Relaxed point defects in Y12ScMg45 (R3m)

Each is one defect in a periodic cell, named by the atoms that it adds and removes. Nearby atoms may have rearranged, and its site needn't be the most stable one. Unless it was free, the lattice is the bulk crystal's, which may come from another functional.

One interstitial H atom (HMg45ScY12), relaxed in r2SCAN with the lattice free:
59
Lattice="-5.0312 -8.7372 0.0149 -10.0624 0 0 20.1247 -11.6216 -16.4178" pbc="T T T"
Mg 10.064 -20.335 -16.395
Mg 12.581 -15.965 -16.402
Mg 17.61 -15.965 -16.402
Mg 10.064 -17.419 -15.236
Mg 5.033 -16.41 -15.015
Mg 13.457 -13.56 -15.024
Mg 16.734 -13.56 -15.024
Y 10.064 -13.773 -14.846
Y 8.179 -10.509 -14.843
Y 11.949 -10.509 -14.843
H 10.064 -11.598 -14.276
Mg 7.656 -16.03 -13.285
Mg 12.472 -16.03 -13.285
Mg 15.095 -11.48 -13.287
Mg 5.033 -14.522 -12.361
Mg 0.002 -17.428 -12.264
Mg 5.033 -17.392 -12.271
Mg 2.553 -13.081 -12.276
Mg 7.513 -13.081 -12.276
Sc 10.064 -11.605 -12.248
Mg 10.064 -14.62 -11.337
Mg 7.457 -10.1 -11.339
Mg 12.671 -10.1 -11.339
Y -3.087 -15.645 -9.754
Y 3.09 -15.645 -9.754
Y 5.033 -12.276 -9.756
Mg -1.627 -12.554 -9.567
Mg 1.63 -12.554 -9.567
Mg 0.002 -9.718 -9.576
Mg 5.033 -8.7 -9.342
Mg 0.002 -14.52 -8.179
Mg -2.511 -10.156 -8.188
Mg 2.514 -10.156 -8.188
Mg 0.002 -11.609 -7.034
Mg -5.03 -10.591 -6.797
Mg -3.399 -7.754 -6.805
Mg 3.403 -7.754 -6.805
Y -6.981 -13.396 -6.586
Y -3.078 -13.396 -6.586
Y 0.002 -8.04 -6.6
Mg -2.415 -10.213 -5.069
Mg 2.418 -10.213 -5.069
Mg -5.03 -5.681 -5.071
Mg -5.03 -8.708 -4.153
Mg -10.061 -11.618 -4.069
Mg -5.03 -11.622 -4.079
Mg -2.51 -7.247 -4.087
Mg 2.514 -7.247 -4.087
Mg 0.002 -5.79 -4.032
Mg 0.002 -8.812 -3.097
Mg -7.452 -4.288 -3.099
Mg -2.607 -4.288 -3.099
Y -6.992 -9.846 -1.588
Y -3.067 -9.846 -1.588
Y -5.03 -6.443 -1.59
Mg -11.681 -6.738 -1.365
Mg -8.441 -6.738 -1.365
Mg -10.061 -3.919 -1.374
Mg -5.03 -2.889 -1.132
